Relaxed structures: Pm-3m LiTl(100) on Fm-3m Cu(100)

5 cells of LiTl(100) on 9 of Cu(100), with [02-1] along [011]; the film is strained by −1.3% and −1.3% in the plane and +1.6% along its normal. The learned potential PET-MAD placed the film on the substrate, for up to three pairs of terminations. DFT then relaxed up to 6 Å on each side of the interface, with the rest of the substrate held and the rest of the film rigid, and the same atoms of each slab alone.

The interface (63 Cu, 20 Li and 20 Tl atoms), relaxed in r2SCAN+rVV10:
103
Lattice="7.5718 0 0 0 7.5718 0 0 0 38.4" pbc="T T F"
Cu 0 2.523 6.838
Cu 2.524 2.523 6.838
Cu 5.048 2.523 6.838
Cu 0 5.047 6.838
Cu 2.524 5.047 6.838
Cu 5.048 5.047 6.838
Cu 0 7.57 6.838
Cu 2.524 7.57 6.838
Cu 5.048 7.57 6.838
Cu 1.261 1.261 8.556
Cu 3.785 1.261 8.556
Cu 6.309 1.261 8.556
Cu 1.261 3.784 8.556
Cu 3.785 3.784 8.556
Cu 6.309 3.784 8.556
Cu 1.261 6.308 8.556
Cu 3.785 6.308 8.556
Cu 6.309 6.308 8.556
Cu 0.001 0.001 10.334
Cu 2.525 0.001 10.334
Cu 5.048 0.001 10.334
Cu 0.001 2.525 10.334
Cu 2.525 2.525 10.334
Cu 5.048 2.525 10.334
Cu 0.001 5.049 10.334
Cu 2.525 5.049 10.334
Cu 5.048 5.049 10.334
Cu 1.262 1.262 12.088
Cu 3.786 1.262 12.088
Cu 6.31 1.262 12.088
Cu 1.262 3.786 12.088
Cu 3.786 3.786 12.088
Cu 6.31 3.786 12.088
Cu 1.262 6.31 12.088
Cu 3.786 6.31 12.088
Cu 6.31 6.31 12.088
Cu 5.047 0.005 13.866
Cu 2.52 2.522 13.865
Cu 5.043 2.531 13.868
Cu 7.567 2.521 13.867
Cu 0.005 5.044 13.868
Cu 2.528 5.049 13.866
Cu 5.054 5.054 13.869
Cu 0.002 7.569 13.866
Cu 2.524 7.571 13.878
Cu 1.251 1.238 15.649
Cu 3.763 1.273 15.647
Cu 6.3 1.279 15.625
Cu 1.252 3.773 15.627
Cu 3.797 3.797 15.628
Cu 3.797 6.33 15.649
Cu 6.325 6.304 15.628
Cu 6.309 3.792 15.658
Cu 1.285 6.3 15.651
Cu 5.069 0.079 17.363
Cu 2.452 2.532 17.374
Cu 7.531 2.486 17.433
Cu 5 2.569 17.438
Cu 0.052 5.018 17.436
Cu 2.596 5.016 17.375
Cu 5.086 5.108 17.441
Cu 7.553 7.509 17.382
Cu 2.528 7.562 17.513
Tl 6.323 3.83 19.648
Tl 0.463 1.019 19.738
Tl 1.572 5.554 19.734
Tl 4.63 6.661 19.745
Tl 3.503 2.164 19.753
Li 5.651 1.569 21.632
Li 1.04 3.168 21.624
Li 4.056 4.538 21.65
Li 7.015 6.127 21.633
Li 2.544 0.059 21.727
Tl 6.338 3.849 23.547
Tl 0.269 0.824 23.554
Tl 3.304 2.34 23.555
Tl 1.787 5.356 23.557
Tl 4.825 6.882 23.558
Li 2.548 0.065 25.459
Li 5.577 1.579 25.459
Li 1.034 3.094 25.459
Li 4.062 4.608 25.459
Li 7.091 6.122 25.459
Tl 0.276 0.822 27.202
Tl 3.305 2.336 27.202
Tl 6.334 3.851 27.202
Tl 1.791 5.365 27.202
Tl 4.819 6.879 27.202
Li 2.546 0.066 28.896
Li 5.575 1.58 28.896
Li 1.032 3.095 28.896
Li 4.061 4.609 28.896
Li 7.089 6.123 28.896
Tl 0.268 0.822 30.624
Tl 3.297 2.336 30.624
Tl 6.326 3.85 30.624
Tl 1.783 5.365 30.624
Tl 4.812 6.879 30.624
Li 2.537 0.063 32.133
Li 5.566 1.578 32.133
Li 1.023 3.092 32.133
Li 4.051 4.606 32.133
Li 7.08 6.121 32.133

The strained slab of Pm-3m LiTl(100) alone (20 Li and 20 Tl atoms), relaxed in r2SCAN+rVV10:
40
Lattice="7.5718 0 0 0 7.5718 0 0 0 25.6" pbc="T T F"
Tl 0.289 0.819 6.373
Tl 3.304 2.343 6.372
Tl 6.344 3.861 6.372
Tl 1.799 5.374 6.4
Tl 4.814 6.882 6.372
Li 2.555 0.073 8.321
Li 5.582 1.585 8.302
Li 1.04 3.099 8.306
Li 4.069 4.614 8.308
Li 7.096 6.13 8.308
Tl 0.281 0.829 10.142
Tl 3.313 2.348 10.143
Tl 6.343 3.857 10.141
Tl 1.798 5.371 10.15
Tl 4.827 6.888 10.142
Li 2.558 0.075 12.092
Li 5.587 1.59 12.092
Li 1.044 3.104 12.092
Li 4.072 4.619 12.092
Li 7.101 6.133 12.092
Tl 0.286 0.833 13.835
Tl 3.315 2.347 13.835
Tl 6.344 3.861 13.835
Tl 1.801 5.376 13.835
Tl 4.83 6.89 13.835
Li 2.556 0.077 15.53
Li 5.585 1.591 15.53
Li 1.042 3.105 15.53
Li 4.071 4.62 15.53
Li 7.099 6.134 15.53
Tl 0.278 0.832 17.258
Tl 3.307 2.347 17.258
Tl 6.336 3.861 17.258
Tl 1.793 5.375 17.258
Tl 4.822 6.89 17.258
Li 2.547 0.074 18.766
Li 5.576 1.588 18.766
Li 1.033 3.103 18.766
Li 4.061 4.617 18.766
Li 7.09 6.131 18.766

The interface (63 Cu, 20 Li and 20 Tl atoms), relaxed in r2SCAN+rVV10:
103
Lattice="7.5718 0 0 0 7.5718 0 0 0 38.4" pbc="T T F"
Cu 0 2.523 7.072
Cu 2.524 2.523 7.072
Cu 5.048 2.523 7.072
Cu 0 5.047 7.072
Cu 2.524 5.047 7.072
Cu 5.048 5.047 7.072
Cu 0 7.57 7.072
Cu 2.524 7.57 7.072
Cu 5.048 7.57 7.072
Cu 1.261 1.261 8.79
Cu 3.785 1.261 8.79
Cu 6.309 1.261 8.79
Cu 1.261 3.784 8.79
Cu 3.785 3.784 8.79
Cu 6.309 3.784 8.79
Cu 1.261 6.308 8.79
Cu 3.785 6.308 8.79
Cu 6.309 6.308 8.79
Cu 0.001 0.001 10.568
Cu 2.525 0.001 10.568
Cu 5.048 0.001 10.568
Cu 0.001 2.525 10.568
Cu 2.525 2.525 10.568
Cu 5.048 2.525 10.568
Cu 0.001 5.049 10.568
Cu 2.525 5.049 10.568
Cu 5.048 5.049 10.568
Cu 1.262 1.262 12.322
Cu 3.786 1.262 12.322
Cu 6.31 1.262 12.322
Cu 1.262 3.786 12.322
Cu 3.786 3.786 12.322
Cu 6.31 3.786 12.322
Cu 1.262 6.31 12.322
Cu 3.786 6.31 12.322
Cu 6.31 6.31 12.322
Cu 0.017 0.003 14.095
Cu 0.007 2.521 14.111
Cu 2.509 2.528 14.1
Cu 5.046 2.516 14.102
Cu 0.003 5.045 14.106
Cu 2.518 5.043 14.101
Cu 5.041 5.044 14.097
Cu 2.519 7.566 14.101
Cu 5.046 7.56 14.095
Cu 3.771 1.238 15.847
Cu 6.326 1.233 15.844
Cu 3.754 3.776 15.847
Cu 6.307 3.773 15.845
Cu 6.322 6.308 15.839
Cu 1.282 1.274 15.901
Cu 1.246 3.805 15.912
Cu 1.272 6.309 15.886
Cu 3.774 6.301 15.876
Cu 5.022 2.465 17.531
Cu 0.039 0.002 17.624
Cu 7.516 2.524 17.636
Cu 5.038 4.999 17.552
Cu 5.102 7.516 17.622
Cu 2.57 0.008 17.672
Cu 2.53 2.573 17.661
Cu 2.517 5.055 17.689
Cu 7.501 5.085 17.651
Li 1.272 1.427 19.505
Li 5.79 3.494 19.546
Li 0.996 3.899 19.535
Li 4.116 6.048 19.619
Li 6.458 0.18 19.888
Tl 3.971 1.253 19.857
Tl 1.404 6.455 20.038
Tl 3.166 3.877 21.201
Tl 6.286 5.363 21.451
Tl 7.368 2.379 21.558
Li 2.357 1.445 22.694
Li 3.833 6.219 22.831
Li 6.896 0.046 23.009
Li 0.962 4.69 22.997
Li 5.189 3.035 23.065
Tl 4.601 0.819 24.754
Tl 0.058 2.333 24.754
Tl 3.087 3.847 24.754
Tl 6.115 5.362 24.754
Tl 1.572 6.876 24.754
Li 6.872 0.061 26.497
Li 2.329 1.576 26.497
Li 5.358 3.09 26.497
Li 0.815 4.604 26.497
Li 3.844 6.119 26.497
Tl 4.594 0.815 28.225
Tl 0.051 2.329 28.225
Tl 3.08 3.843 28.225
Tl 6.108 5.358 28.225
Tl 1.565 6.872 28.225
Li 6.868 0.059 29.82
Li 2.325 1.573 29.82
Li 5.354 3.088 29.82
Li 0.811 4.602 29.82
Li 3.84 6.116 29.82
Tl 4.591 0.811 31.714
Tl 0.048 2.326 31.714
Tl 3.077 3.84 31.714
Tl 6.106 5.355 31.714
Tl 1.563 6.869 31.714

The strained slab of Pm-3m LiTl(100) alone (20 Li and 20 Tl atoms), relaxed in r2SCAN+rVV10:
40
Lattice="7.5718 0 0 0 7.5718 0 0 0 25.6" pbc="T T F"
Li 2.287 1.487 6.148
Li 5.315 3.001 6.148
Li 0.772 4.516 6.148
Li 3.801 6.03 6.148
Li 6.83 7.544 6.148
Tl 4.558 0.73 7.886
Tl 0.015 2.244 7.886
Tl 3.044 3.759 7.886
Tl 6.073 5.273 7.886
Tl 1.53 6.787 7.886
Li 2.287 1.487 9.875
Li 5.316 3.001 9.875
Li 0.773 4.516 9.875
Li 3.801 6.03 9.875
Li 6.83 7.544 9.875
Tl 4.559 0.73 11.784
Tl 0.016 2.244 11.784
Tl 3.045 3.758 11.784
Tl 6.074 5.273 11.784
Tl 1.531 6.787 11.784
Li 2.288 1.487 13.527
Li 5.317 3.001 13.527
Li 0.773 4.516 13.527
Li 3.802 6.03 13.527
Li 6.831 7.544 13.527
Tl 4.553 0.726 15.256
Tl 0.009 2.24 15.256
Tl 3.038 3.754 15.256
Tl 6.067 5.269 15.256
Tl 1.524 6.783 15.256
Li 2.284 1.484 16.85
Li 5.312 2.999 16.85
Li 0.769 4.513 16.85
Li 3.798 6.027 16.85
Li 6.827 7.542 16.85
Tl 4.55 0.722 18.745
Tl 0.007 2.237 18.745
Tl 3.036 3.751 18.745
Tl 6.064 5.266 18.745
Tl 1.521 6.78 18.745
